Relaxed crystal structures

Zr2GaN (P63/mmc), relaxed in PBEsol:
{"group": "P6_3/mmc", "cell": {"a": 3.233, "c": 13.914}, "sites": [["Zr", "4f", "1/3", "2/3", 0.5902], ["Ga", "2c", "1/3", "2/3", 0.25], ["N", "2a", 0, 0, 0]]}
